Relaxed point defects in Ca5Ge2As6 (Pbam)

Each is one defect in a periodic cell, named by the atoms that it adds and removes. Nearby atoms may have rearranged, and its site needn't be the most stable one. Unless it was free, the lattice is the bulk crystal's, which may come from another functional.

One As vacancy (As35Ca30Ge12, charge +1), loosely relaxed in r2SCAN:
77
Lattice="-11.8098 0 0 0 0 -12.0887 0 -13.297 0" pbc="T T T"
Ca 0.001 -13.284 -12.086
As -1.519 -10.665 -12.053
Ca -10.286 -10.145 -12.087
As -7.449 -9.253 -12.068
Ca -7.36 -3.462 -12.07
Ca -1.425 -3.213 -12.065
Ca -4.342 -0.891 -12.085
Ca -5.986 -6.68 -12.04
As -4.316 -4.093 -12.044
As -9.768 -12.278 -10.073
As -4.945 -11.916 -10.077
Ge -2.516 -11.887 -10.072
Ge -8.71 -8.155 -10.076
As -3.889 -7.682 -10.07
As -8.112 -5.719 -10.073
As -0.793 -5.428 -10.076
Ge -3.3 -5.331 -10.076
Ge -9.261 -1.388 -10.073
As -6.835 -1.39 -10.076
As -2.004 -1 -10.071
Ca 0 -13.283 -8.062
Ca -7.404 -12.415 -8.055
As -1.52 -10.662 -8.091
Ca -10.287 -10.14 -8.059
Ca -4.459 -9.86 -8.054
As -7.45 -9.25 -8.083
Ca -5.987 -6.678 -8.109
As -4.317 -4.094 -8.106
Ca -7.362 -3.459 -8.08
Ca -1.427 -3.214 -8.083
As -10.253 -2.561 -8.052
Ca -4.348 -0.886 -8.059
Ca -10.279 -5.64 -7.963
Ca -1.679 -7.512 -7.948
Ge -8.417 -8.054 -6.08
As -10.875 -8.047 -6.145
As -6.831 -1.397 -6.051
As -1.999 -0.992 -6.055
As -9.781 -12.276 -6.046
As -4.937 -11.908 -6.045
Ge -2.505 -11.88 -6.045
As -3.945 -7.643 -6.033
As -7.926 -5.634 -6.044
Ge -3.395 -5.246 -6.04
As -0.955 -5.244 -6.031
Ge -9.265 -1.383 -6.042
Ca -11.803 -13.281 -4.031
Ca -7.441 -12.407 -4.031
As -1.538 -10.673 -4.032
Ca -10.369 -10.072 -4.03
Ca -4.458 -9.846 -4.025
As -7.488 -9.233 -4.028
Ca -1.575 -7.514 -4.024
Ca -5.935 -6.637 -4.029
Ca -10.266 -5.777 -4.031
As -4.363 -4.037 -4.03
Ca -7.366 -3.442 -4.032
Ca -1.455 -3.177 -4.029
As -10.254 -2.583 -4.028
Ca -4.356 -0.873 -4.028
As -9.78 -12.276 -2.018
As -4.932 -11.916 -2.009
Ge -2.501 -11.879 -2.018
Ge -8.421 -8.054 -1.976
As -3.944 -7.642 -2.023
As -7.926 -5.634 -2.02
Ge -3.393 -5.245 -2.022
As -0.954 -5.244 -2.026
Ge -9.263 -1.381 -2.016
As -6.828 -1.399 -2.008
As -1.997 -0.991 -2.003
As -10.881 -8.049 -1.91
Ca -1.685 -7.517 -0.105
Ca -10.276 -5.638 -0.1
Ca -7.403 -12.413 -0.008
Ca -4.456 -9.858 -0.002
As -10.25 -2.561 -0.006

One As vacancy (As35Ca30Ge12, charge -1), relaxed in r2SCAN:
77
Lattice="-11.8098 0 0 0 0 -12.0887 0 -13.297 0" pbc="T T T"
As -7.452 -9.236 -12.087
Ca -1.562 -7.544 -12.086
Ge -9.383 -1.507 -10.18
As -9.757 -12.263 -10.061
As -4.937 -11.883 -10.079
Ge -2.505 -11.905 -10.085
As -10.875 -8.039 -10.063
Ge -8.437 -8.038 -10.069
As -3.889 -7.645 -10.073
As -7.95 -5.614 -10.094
Ge -3.38 -5.239 -10.082
As -0.932 -5.23 -10.103
As -6.832 -1.396 -10.07
As -1.975 -1.011 -10.096
Ca -7.504 -12.496 -8.097
As -1.535 -10.705 -8.063
Ca -10.341 -10.111 -8.053
Ca -4.439 -9.852 -8.056
As -7.447 -9.236 -8.062
Ca -1.528 -7.527 -8.055
Ca -5.912 -6.633 -8.062
Ca -10.267 -5.724 -8.052
As -4.349 -4.05 -8.064
Ca -7.377 -3.414 -8.072
Ca -1.427 -3.183 -8.052
Ca -4.38 -0.879 -8.075
Ca -11.762 -0.006 -8.067
As -10.248 -2.585 -8.03
As -9.779 -12.305 -6.045
As -4.966 -11.895 -6.048
Ge -2.534 -11.902 -6.049
As -10.858 -8.008 -6.045
Ge -8.422 -8.031 -6.043
As -3.895 -7.657 -6.045
As -7.901 -5.63 -6.046
Ge -3.379 -5.254 -6.048
As -0.95 -5.268 -6.047
Ge -9.304 -1.451 -6.04
As -6.843 -1.407 -6.048
As -2.018 -0.999 -6.044
Ca -7.501 -12.495 -4.001
As -1.536 -10.706 -4.039
Ca -10.345 -10.107 -4.036
Ca -4.438 -9.853 -4.036
As -7.449 -9.239 -4.026
Ca -1.525 -7.526 -4.026
Ca -5.911 -6.635 -4.029
Ca -10.267 -5.729 -4.044
As -4.349 -4.05 -4.029
Ca -7.374 -3.416 -4.023
Ca -1.426 -3.183 -4.043
As -10.244 -2.587 -4.046
Ca -4.383 -0.879 -4.011
Ca -11.76 -0.007 -4.024
As -9.758 -12.262 -2.035
As -4.933 -11.885 -2.015
Ge -2.503 -11.906 -2.011
As -10.878 -8.042 -2.022
Ge -8.438 -8.039 -2.016
As -3.886 -7.643 -2.018
As -7.952 -5.614 -2.001
Ge -3.377 -5.236 -2.013
As -0.928 -5.222 -1.99
As -6.823 -1.402 -2.02
As -1.966 -1.012 -1.992
Ge -9.375 -1.502 -1.904
Ca -7.507 -12.467 -0.005
As -1.507 -10.728 -0.004
Ca -10.339 -10.115 0.001
Ca -4.432 -9.847 -0.002
Ca -5.922 -6.63 -0.001
Ca -10.304 -5.908 -0.001
As -4.401 -4.043 -0.003
Ca -7.449 -3.365 -0.004
Ca -1.577 -3.187 0
Ca -4.429 -0.861 0
Ca -11.661 -0.039 0.001

One Ca vacancy (As36Ca29Ge12, charge -2), relaxed in r2SCAN:
77
Lattice="-11.8098 0 0 0 0 -12.0887 0 -13.297 0" pbc="T T T"
Ca -11.72 -13.151 -12.085
Ca -1.415 -7.635 -12.082
As -10.255 -2.579 -12.08
As -9.771 -12.328 -10.062
As -4.998 -11.889 -10.076
Ge -2.559 -11.894 -10.112
Ge -8.485 -8.08 -10.131
As -10.904 -7.852 -10.077
As -3.861 -7.649 -10.075
As -7.894 -5.66 -10.074
As -0.943 -5.293 -10.077
Ge -3.379 -5.238 -10.082
As -6.829 -1.416 -10.07
As -2.025 -1.002 -10.085
Ge -9.27 -1.401 -10.039
Ca -10.373 -10.064 -8.189
Ca -7.469 -12.424 -8.068
As -1.556 -10.713 -8.083
Ca -4.449 -9.846 -8.07
As -7.467 -9.261 -8.076
Ca -1.507 -7.541 -8.064
Ca -5.911 -6.671 -8.078
Ca -7.368 -3.469 -8.066
Ca -1.463 -3.212 -8.074
Ca -4.37 -0.875 -8.071
Ca -11.798 -0.007 -8.072
Ca -10.246 -5.776 -8.038
As -4.366 -4.058 -8.044
As -10.264 -2.628 -8.035
As -9.813 -12.265 -6.045
As -4.951 -11.899 -6.048
Ge -2.518 -11.904 -6.048
As -10.864 -8.117 -6.042
Ge -8.433 -8.096 -6.042
As -3.887 -7.672 -6.045
As -7.903 -5.678 -6.046
Ge -3.384 -5.265 -6.047
As -0.949 -5.257 -6.044
Ge -9.3 -1.383 -6.043
As -6.864 -1.403 -6.044
As -2.019 -1.016 -6.043
Ca -10.247 -5.774 -4.057
Ca -7.471 -12.424 -4.024
As -1.554 -10.713 -4.018
Ca -4.447 -9.846 -4.024
As -7.467 -9.262 -4.009
Ca -1.505 -7.54 -4.012
Ca -5.911 -6.672 -4.012
As -4.365 -4.058 -4.049
Ca -7.368 -3.468 -4.026
Ca -1.464 -3.21 -4.016
As -10.264 -2.625 -4.043
Ca -4.369 -0.875 -4.016
Ca -11.797 -0.007 -4.016
Ca -10.373 -10.066 -3.896
As -9.776 -12.327 -2.026
As -4.993 -11.891 -2.022
Ge -2.556 -11.895 -1.987
Ge -8.485 -8.08 -1.955
As -10.904 -7.853 -2.011
As -3.861 -7.648 -2.015
As -7.893 -5.66 -2.018
As -0.944 -5.289 -2.013
Ge -3.379 -5.238 -2.013
Ge -9.273 -1.4 -2.04
As -6.832 -1.411 -2.018
As -2.024 -1.003 -2
Ca -7.568 -12.314 0
As -1.54 -10.706 -0.006
Ca -4.449 -9.835 -0.004
As -7.44 -9.233 0.001
Ca -5.899 -6.657 -0.001
Ca -10.248 -5.711 -0.005
As -4.364 -4.041 -0.003
Ca -7.37 -3.458 -0.002
Ca -1.446 -3.189 -0.001
Ca -4.416 -0.867 0.001

One Ge vacancy (As36Ca30Ge11, charge -4), relaxed in r2SCAN:
77
Lattice="-11.8098 0 0 0 0 -12.0887 0 -13.297 0" pbc="T T T"
Ca -1.525 -7.522 -12.086
Ca -10.352 -10.046 -12.034
Ca -7.414 -3.341 -12
Ca -4.362 -0.864 -12.021
Ca -11.631 -0.019 -11.98
Ca -7.644 -12.683 -11.934
As -9.789 -12.054 -10.074
Ge -2.56 -11.887 -10.08
As -4.983 -11.749 -10.078
Ge -8.431 -8.05 -10.074
As -10.885 -7.826 -10.075
As -3.885 -7.628 -10.075
As -7.89 -5.656 -10.078
As -0.96 -5.266 -10.078
Ge -3.398 -5.197 -10.079
As -6.413 -1.531 -10.073
As -1.973 -0.975 -10.073
Ca -7.647 -12.686 -8.217
Ca -7.413 -3.342 -8.151
Ca -11.633 -0.02 -8.167
As -1.549 -10.704 -8.053
Ca -10.353 -10.046 -8.116
Ca -1.528 -7.525 -8.059
Ca -5.91 -6.621 -8.061
Ca -4.36 -0.859 -8.129
Ca -4.45 -9.837 -8.033
As -7.449 -9.259 -8.046
Ca -10.266 -5.645 -8.031
As -4.371 -4.026 -8.045
Ca -1.379 -3.176 -8.035
As -10.247 -2.601 -8.011
As -4.967 -11.92 -6.054
Ge -2.532 -11.908 -6.051
Ge -8.412 -8.044 -6.051
Ge -3.405 -5.257 -6.052
Ge -9.369 -1.506 -6.054
As -2.003 -0.997 -6.051
As -9.797 -12.314 -6.034
As -10.855 -7.998 -6.037
As -3.909 -7.68 -6.033
As -7.898 -5.637 -6.049
As -0.979 -5.291 -6.027
As -6.891 -1.419 -6.024
Ca -7.516 -12.49 -4.032
As -1.54 -10.7 -4.039
Ca -10.354 -10.11 -4.032
Ca -4.454 -9.889 -4.033
As -7.454 -9.267 -4.031
Ca -1.556 -7.531 -4.027
Ca -5.915 -6.66 -4.031
Ca -10.274 -5.756 -4.036
As -4.38 -4.066 -4.031
Ca -7.396 -3.445 -4.03
Ca -1.472 -3.192 -4.039
As -10.295 -2.627 -4.025
Ca -4.397 -0.886 -4.025
Ca -11.79 -0.016 -4.032
As -9.802 -12.314 -2.028
As -4.959 -11.918 -2.012
Ge -2.527 -11.911 -2.019
As -10.861 -8.001 -2.025
Ge -8.416 -8.044 -2.011
As -3.905 -7.679 -2.03
As -7.899 -5.637 -2.016
Ge -3.402 -5.256 -2.015
As -0.977 -5.276 -2.044
Ge -9.372 -1.507 -1.998
As -6.889 -1.414 -2.035
As -2.003 -1.002 -2.011
As -1.546 -10.706 -0.021
Ca -4.447 -9.835 -0.031
As -7.451 -9.258 -0.018
Ca -5.908 -6.621 -0.002
Ca -10.265 -5.643 -0.04
As -4.371 -4.025 -0.019
Ca -1.38 -3.172 -0.032
As -10.248 -2.602 -0.039

One Ge vacancy (As36Ca30Ge11, charge -3, atomic moments summing to 0.5 μB), relaxed in r2SCAN:
77
Lattice="-11.8098 0 0 0 0 -12.0887 0 -13.297 0" pbc="T T T"
As -1.585 -10.723 -12.087
Ca -1.531 -7.531 -12.087
Ca -7.7 -12.604 -11.984
Ca -10.377 -10.028 -12.028
Ca -7.371 -3.312 -12.013
Ca -11.64 -0.017 -11.973
As -9.824 -12.032 -10.076
As -5.069 -11.954 -10.079
Ge -2.571 -11.962 -10.079
Ge -8.424 -8.033 -10.073
As -10.869 -7.794 -10.075
As -3.886 -7.664 -10.075
As -7.88 -5.621 -10.078
As -0.96 -5.285 -10.076
Ge -3.387 -5.228 -10.078
As -6.405 -1.265 -10.073
As -1.999 -1.027 -10.073
Ca -7.703 -12.611 -8.171
Ca -11.642 -0.018 -8.176
As -1.585 -10.722 -8.075
Ca -10.375 -10.028 -8.122
Ca -4.487 -9.885 -8.053
Ca -1.532 -7.534 -8.057
Ca -5.909 -6.632 -8.061
Ca -7.369 -3.312 -8.143
As -7.46 -9.249 -8.045
Ca -10.248 -5.631 -8.028
As -4.348 -4.051 -8.042
Ca -1.345 -3.191 -8.033
As -10.2 -2.582 -8.043
Ca -4.329 -0.911 -8.018
As -7.891 -5.623 -6.051
Ge -9.366 -1.499 -6.056
As -9.82 -12.308 -6.03
As -4.961 -11.926 -6.045
Ge -2.528 -11.912 -6.049
As -10.854 -7.984 -6.038
Ge -8.412 -8.031 -6.049
As -3.908 -7.69 -6.044
Ge -3.401 -5.272 -6.047
As -0.981 -5.3 -6.028
As -6.885 -1.4 -6.022
As -1.988 -1.006 -6.047
Ca -7.523 -12.479 -4.032
As -1.536 -10.702 -4.038
Ca -10.354 -10.102 -4.031
Ca -4.451 -9.885 -4.033
As -7.455 -9.258 -4.031
Ca -1.546 -7.543 -4.025
Ca -5.913 -6.661 -4.032
Ca -10.27 -5.746 -4.036
As -4.378 -4.07 -4.032
Ca -7.391 -3.44 -4.031
Ca -1.464 -3.199 -4.036
As -10.288 -2.625 -4.027
Ca -4.393 -0.887 -4.029
Ca -11.79 -0.016 -4.031
As -9.823 -12.306 -2.032
As -4.956 -11.926 -2.021
Ge -2.525 -11.912 -2.023
As -10.86 -7.984 -2.025
Ge -8.415 -8.032 -2.012
As -3.902 -7.69 -2.019
As -7.892 -5.625 -2.015
Ge -3.397 -5.271 -2.02
As -0.977 -5.284 -2.039
Ge -9.372 -1.499 -1.997
As -6.889 -1.396 -2.039
As -1.986 -1.008 -2.013
Ca -4.486 -9.883 -0.01
As -7.463 -9.25 -0.016
Ca -5.908 -6.633 -0.003
Ca -10.249 -5.63 -0.04
As -4.348 -4.052 -0.024
Ca -1.348 -3.187 -0.03
As -10.201 -2.583 -0.009
Ca -4.331 -0.911 -0.043

One interstitial As atom (As37Ca30Ge12, charge +1), relaxed in r2SCAN:
79
Lattice="-11.8098 0 0 0 0 -12.0887 0 -13.297 0" pbc="T T T"
As -9.9 -12.311 -10.095
As -4.771 -12.264 -10.101
Ge -2.319 -11.829 -10.091
As -6.389 -10.548 -10.1
As -10.856 -8.044 -10.09
Ge -8.423 -8.049 -10.084
As -3.877 -7.638 -10.09
As -7.907 -5.646 -10.094
Ge -3.337 -5.256 -10.096
As -0.902 -5.257 -10.093
Ge -9.3 -1.385 -10.09
As -6.846 -1.397 -10.087
As -2.07 -0.982 -10.092
Ca -7.553 -12.469 -8.085
Ca -10.334 -10.091 -8.055
Ca -4.355 -9.824 -8.062
Ca -1.52 -7.511 -8.066
Ca -5.897 -6.659 -8.067
Ca -10.262 -5.759 -8.091
As -4.34 -4.08 -8.086
Ca -7.368 -3.454 -8.077
Ca -1.438 -3.209 -8.079
As -10.26 -2.599 -8.077
Ca -0.011 -0.013 -8.063
As -1.478 -10.67 -8.029
As -7.435 -9.258 -7.992
Ca -4.384 -1.024 -7.964
As -9.813 -12.299 -6.051
As -4.957 -11.911 -6.096
Ge -2.525 -11.919 -6.064
As -3.886 -7.658 -6.051
As -7.925 -5.61 -6.051
Ge -3.369 -5.254 -6.06
As -0.934 -5.272 -6.063
Ge -9.297 -1.403 -6.055
As -6.86 -1.383 -6.056
As -2.017 -1.026 -6.056
As -10.905 -7.994 -6.048
Ge -8.494 -7.977 -5.98
Ca -7.465 -12.41 -4.054
As -1.565 -10.711 -4.053
Ca -4.467 -9.854 -4.051
As -7.491 -9.211 -4.052
Ca -10.288 -5.725 -4.054
As -4.348 -4.052 -4.05
Ca -7.358 -3.433 -4.058
Ca -1.452 -3.209 -4.052
Ca -4.366 -0.877 -4.05
Ca -0.009 -0.008 -4.05
Ca -10.384 -10.095 -4.049
Ca -1.568 -7.541 -4.037
Ca -5.899 -6.636 -4.048
As -10.266 -2.599 -4.041
As -9.804 -12.295 -2.052
Ge -8.494 -7.984 -2.123
As -4.962 -11.888 -1.996
Ge -2.529 -11.913 -2.037
As -10.91 -7.992 -2.045
As -3.882 -7.657 -2.039
As -7.926 -5.616 -2.046
Ge -3.364 -5.254 -2.043
As -0.926 -5.267 -2.037
Ge -9.285 -1.4 -2.043
As -6.847 -1.406 -2.045
As -2.019 -1.022 -2.045
As -1.475 -10.667 -0.073
As -7.426 -9.254 -0.089
Ca -4.383 -1.016 -0.141
Ca -7.546 -12.476 -0.022
Ca -10.325 -10.095 -0.034
Ca -4.344 -9.815 -0.028
Ca -1.506 -7.504 -0.018
Ca -5.897 -6.656 -0.027
Ca -10.255 -5.756 -0.008
As -4.336 -4.08 -0.016
Ca -7.363 -3.453 -0.02
Ca -1.438 -3.205 -0.018
As -10.255 -2.594 -0.019
Ca -0.01 -0.011 -0.039

One interstitial As atom (As37Ca30Ge12, charge +3), relaxed in r2SCAN:
79
Lattice="-11.8098 0 0 0 0 -12.0887 0 -13.297 0" pbc="T T T"
Ca -7.509 -12.416 -12.061
As -1.57 -10.785 -12.066
Ca -10.372 -10.151 -12.069
Ca -4.426 -9.829 -12.058
As -7.442 -9.245 -12.07
Ca -1.406 -7.644 -12.062
Ca -5.832 -6.653 -12.065
Ca -10.038 -6.049 -12.07
As -4.561 -3.967 -12.066
Ca -7.599 -3.505 -12.062
Ca -1.822 -3.098 -12.064
Ca -4.458 -0.802 -12.064
Ca -11.788 -0.222 -12.064
As -10.961 -3.455 -10.76
As -9.84 -12.32 -10.056
As -0.856 -5.214 -10.135
Ge -3.461 -5.082 -10.071
As -6.887 -1.394 -10.086
As -5.038 -11.876 -10.032
Ge -2.576 -11.916 -10.042
As -10.858 -8.102 -10.031
Ge -8.392 -8.067 -10.028
As -3.65 -7.529 -10.043
As -7.78 -5.697 -10.028
As -2.072 -0.992 -10.026
Ge -9.271 -1.352 -9.797
As -1.551 -10.705 -8.054
Ca -10.16 -5.725 -8.072
Ca -0.012 -13.272 -8.002
Ca -7.408 -12.369 -8.002
Ca -10.327 -10.088 -7.995
Ca -4.406 -9.809 -8.026
As -7.41 -9.24 -8.042
Ca -5.816 -6.637 -8.01
As -4.33 -3.991 -7.996
Ca -7.317 -3.458 -8.003
Ca -1.423 -3.16 -8.007
Ca -4.333 -0.858 -7.973
Ca -1.432 -7.582 -7.938
As -10.205 -2.559 -7.859
As -9.754 -12.247 -6.022
Ge -2.535 -11.867 -6.025
As -4.955 -11.816 -6.017
As -10.815 -7.981 -6.026
Ge -8.381 -8.033 -6.024
As -3.823 -7.646 -6.019
As -7.847 -5.644 -6.023
Ge -3.319 -5.243 -6.023
As -0.886 -5.24 -6.025
As -6.757 -1.378 -6.012
Ge -9.179 -1.312 -6.008
As -2.011 -0.979 -6.022
As -10.211 -2.566 -4.156
Ca -1.434 -7.578 -4.098
Ca -4.325 -0.853 -4.074
Ca -0.014 -13.274 -4.039
Ca -7.416 -12.367 -4.025
As -1.556 -10.703 -3.991
Ca -10.333 -10.095 -4.049
Ca -4.412 -9.812 -4.008
As -7.414 -9.239 -4.01
Ca -5.815 -6.635 -4.031
Ca -10.154 -5.729 -3.991
As -4.33 -3.992 -4.047
Ca -7.316 -3.456 -4.029
Ca -1.425 -3.164 -4.036
Ge -9.282 -1.351 -2.224
As -9.847 -12.313 -1.986
As -5.042 -11.877 -2.001
Ge -2.575 -11.911 -2.002
As -10.859 -8.1 -2.019
Ge -8.392 -8.067 -2.022
As -3.653 -7.532 -1.997
As -7.782 -5.697 -2.015
Ge -3.455 -5.082 -1.974
As -2.07 -0.985 -2.016
As -0.845 -5.204 -1.907
As -6.901 -1.39 -1.943
As -10.959 -3.431 -1.244

One interstitial As atom (As37Ca30Ge12, charge -1), loosely relaxed in r2SCAN:
79
Lattice="-11.8098 0 0 0 0 -12.0887 0 -13.297 0" pbc="T T T"
Ca -10.388 -10.053 -12.07
As -7.475 -9.176 -12.08
Ca -1.575 -7.473 -12.087
Ca -7.428 -3.378 -12.064
Ca -4.305 -0.83 -12.073
As -9.875 -12.227 -10.073
Ge -2.531 -11.884 -10.078
As -4.973 -11.849 -10.077
As -10.912 -7.972 -10.072
Ge -8.47 -7.989 -10.069
As -3.91 -7.604 -10.078
As -7.917 -5.618 -10.077
Ge -3.434 -5.179 -10.078
As -0.987 -5.223 -10.075
As -5.553 -2.549 -10.08
Ge -9.552 -1.381 -10.067
As -1.936 -0.961 -10.07
As -7.203 -0.824 -10.065
As -1.566 -10.659 -8.067
Ca -10.387 -10.046 -8.069
Ca -4.451 -9.812 -8.054
As -7.473 -9.179 -8.061
Ca -1.575 -7.475 -8.055
Ca -7.424 -3.377 -8.083
Ca -4.312 -0.827 -8.077
Ca -0.028 -13.252 -8.036
Ca -5.887 -6.592 -8.034
Ca -10.295 -5.743 -8.041
As -4.398 -4.008 -7.969
Ca -1.513 -3.2 -8.021
As -10.362 -2.592 -8.01
Ca -7.46 -12.233 -7.923
As -6.865 -1.354 -6.059
As -9.821 -12.249 -6.034
As -4.969 -11.89 -6.037
Ge -2.532 -11.854 -6.039
As -10.87 -8.03 -6.04
Ge -8.442 -8.01 -6.036
As -3.873 -7.707 -6.027
As -7.923 -5.605 -6.042
Ge -3.32 -5.297 -6.031
As -0.869 -5.239 -6.015
Ge -9.298 -1.358 -6.043
As -2.026 -0.961 -6.026
Ca -0.009 -13.263 -4.029
Ca -7.455 -12.396 -4.026
As -1.538 -10.662 -4.036
Ca -10.354 -10.066 -4.03
Ca -4.442 -9.843 -4.028
As -7.457 -9.219 -4.024
Ca -1.552 -7.497 -4.025
Ca -5.884 -6.636 -4.032
Ca -10.284 -5.754 -4.032
As -4.295 -4.098 -4.025
Ca -7.342 -3.425 -4.027
Ca -1.441 -3.181 -4.034
As -10.258 -2.563 -4.028
Ca -4.365 -0.886 -4.031
As -9.822 -12.248 -2.025
As -4.968 -11.899 -2.026
Ge -2.53 -11.858 -2.028
As -10.875 -8.048 -2.012
Ge -8.449 -8.011 -2.016
As -3.87 -7.705 -2.042
As -7.933 -5.603 -2.022
Ge -3.307 -5.297 -2.029
As -0.858 -5.22 -2.045
Ge -9.305 -1.359 -2.01
As -6.871 -1.345 -1.992
As -2.02 -0.964 -2.033
Ca -7.465 -12.237 -0.129
As -4.394 -4.006 -0.093
Ca -0.028 -13.253 -0.019
As -1.567 -10.659 -0.003
Ca -4.453 -9.813 -0.008
Ca -5.889 -6.591 -0.031
Ca -10.3 -5.745 -0.029
Ca -1.512 -3.193 -0.03
As -10.365 -2.59 -0.032

One interstitial As atom (As37Ca30Ge12, charge -3), loosely relaxed in r2SCAN:
79
Lattice="-11.8098 0 0 0 0 -12.0887 0 -13.297 0" pbc="T T T"
Ca -0.076 -13.211 -12.059
Ca -7.545 -12.457 -12.072
Ca -5.845 -6.573 -12.063
Ca -10.291 -5.739 -12.074
Ca -1.478 -3.159 -12.008
Ca -4.302 -0.695 -11.967
As -3.786 -10.922 -10.511
As -3.861 -7.846 -10.152
Ge -8.41 -8.065 -10.053
As -10.858 -8.032 -10.06
As -7.906 -5.652 -10.062
Ge -3.435 -5.28 -10.085
As -0.965 -5.326 -10.068
Ge -9.279 -1.438 -10.054
As -9.813 -12.325 -10.042
Ge -1.632 -11.764 -10.029
As -6.877 -1.593 -10.037
As -2.087 -1.065 -10.005
As -5.614 -12.286 -9.897
Ca -1.564 -7.583 -8.06
Ca -5.841 -6.684 -8.11
Ca -10.297 -5.767 -8.053
Ca -1.476 -3.203 -8.084
Ca -0.029 -13.291 -8.02
Ca -10.356 -10.089 -8.006
Ca -4.416 -9.949 -7.983
As -7.436 -9.272 -8.019
As -4.376 -4.026 -8.031
Ca -7.397 -3.493 -7.991
As -10.284 -2.604 -8.006
Ca -4.348 -0.884 -8.021
Ca -7.61 -12.499 -7.949
As -1.433 -10.643 -7.724
As -3.88 -7.623 -6.058
Ge -3.388 -5.21 -6.06
As -9.833 -12.301 -5.967
As -4.949 -11.99 -6.013
Ge -2.491 -11.899 -5.964
As -10.83 -8.003 -6.006
Ge -8.403 -8.032 -6.03
As -7.898 -5.627 -6.044
As -0.946 -5.27 -6.039
Ge -9.319 -1.418 -5.988
As -6.888 -1.41 -6.003
As -2.002 -1.025 -6.002
Ca -4.424 -9.856 -4.14
Ca -5.909 -6.603 -4.075
As -4.367 -3.983 -4.073
Ca -0.038 -13.289 -3.986
Ca -7.435 -12.426 -4.001
As -1.56 -10.696 -4.025
Ca -10.371 -10.084 -3.981
As -7.427 -9.228 -4.019
Ca -1.499 -7.511 -4.018
Ca -10.237 -5.739 -4.024
Ca -7.379 -3.426 -3.996
Ca -1.453 -3.181 -4.027
As -10.288 -2.605 -3.993
Ca -4.343 -0.886 -4.008
As -3.885 -7.453 -2.152
As -4.984 -11.944 -2.092
Ge -2.517 -11.844 -2.086
As -9.81 -12.299 -2.01
As -10.809 -7.952 -2.022
Ge -8.395 -7.981 -2.023
As -7.856 -5.59 -2.01
As -0.941 -5.216 -2.006
Ge -3.391 -5.081 -2.033
Ge -9.303 -1.402 -1.997
As -6.872 -1.389 -1.986
As -2.036 -0.98 -1.993
Ca -4.541 -9.619 -0.56
As -1.375 -10.462 -0.517
Ca -10.356 -10.063 -0.031
As -7.463 -9.219 -0.028
Ca -1.585 -7.523 -0.047
As -4.37 -3.933 -0.015
Ca -7.402 -3.454 -0.015
As -10.303 -2.582 -0.003

One interstitial Ca atom (As36Ca31Ge12, charge +2), relaxed in r2SCAN:
79
Lattice="-11.8098 0 0 0 0 -12.0887 0 -13.297 0" pbc="T T T"
Ca -7.33 -3.429 -12.064
As -9.795 -12.244 -10.094
As -4.764 -11.92 -10.096
Ge -2.353 -11.866 -10.1
Ca -7.282 -10.78 -10.095
As -10.856 -8.066 -10.094
Ge -8.463 -7.952 -10.093
As -3.873 -7.665 -10.093
As -7.9 -5.61 -10.094
Ge -3.345 -5.256 -10.099
As -0.903 -5.278 -10.097
Ge -9.258 -1.355 -10.091
As -6.818 -1.137 -10.09
As -1.949 -0.991 -10.095
Ca -1.525 -7.506 -8.063
Ca -5.854 -6.616 -8.071
Ca -10.269 -5.752 -8.074
As -4.323 -4.039 -8.1
Ca -7.325 -3.426 -8.125
Ca -1.422 -3.207 -8.091
As -10.227 -2.585 -8.088
Ca -4.292 -0.887 -8.09
Ca -11.797 -0.01 -8.056
As -1.495 -10.694 -8.03
Ca -10.357 -10.09 -8.012
Ca -4.346 -9.821 -8.026
As -7.433 -9.169 -7.922
Ca -7.449 -12.652 -7.67
As -4.97 -11.871 -6.061
Ge -2.531 -11.934 -6.053
As -3.873 -7.632 -6.057
As -7.917 -5.634 -6.078
As -0.927 -5.253 -6.065
Ge -3.362 -5.228 -6.065
As -2.026 -1.029 -6.069
As -9.804 -12.338 -6.019
As -10.89 -8.02 -6.045
Ge -8.48 -7.99 -5.973
Ge -9.279 -1.459 -6.027
As -6.826 -1.55 -6.001
As -1.566 -10.719 -4.054
Ca -10.327 -5.741 -4.054
Ca -1.483 -3.212 -4.051
Ca -4.366 -0.897 -4.051
Ca -0.032 -0.031 -4.051
Ca -7.438 -12.456 -4.042
Ca -10.372 -10.114 -4.049
Ca -4.447 -9.825 -4.048
As -7.471 -9.239 -4.046
Ca -1.547 -7.522 -4.046
Ca -5.886 -6.651 -4.049
As -4.362 -4.054 -4.05
Ca -7.396 -3.559 -4.048
As -10.292 -2.631 -4.045
As -9.806 -12.336 -2.079
Ge -2.529 -11.937 -2.055
As -10.89 -8.023 -2.053
Ge -8.48 -7.993 -2.116
Ge -9.285 -1.458 -2.065
As -6.833 -1.546 -2.095
As -4.968 -11.878 -2.04
As -3.873 -7.633 -2.042
As -7.92 -5.636 -2.022
As -0.924 -5.251 -2.037
Ge -3.36 -5.229 -2.039
As -2.023 -1.03 -2.032
Ca -7.452 -12.659 -0.417
As -7.428 -9.173 -0.172
As -1.491 -10.694 -0.082
Ca -10.355 -10.091 -0.085
Ca -4.344 -9.82 -0.073
Ca -1.527 -7.509 -0.034
Ca -5.854 -6.618 -0.028
Ca -10.272 -5.752 -0.035
As -4.326 -4.038 -0.006
Ca -1.424 -3.206 -0.012
As -10.23 -2.588 0
Ca -4.294 -0.887 -0.012
Ca -11.798 -0.01 -0.047
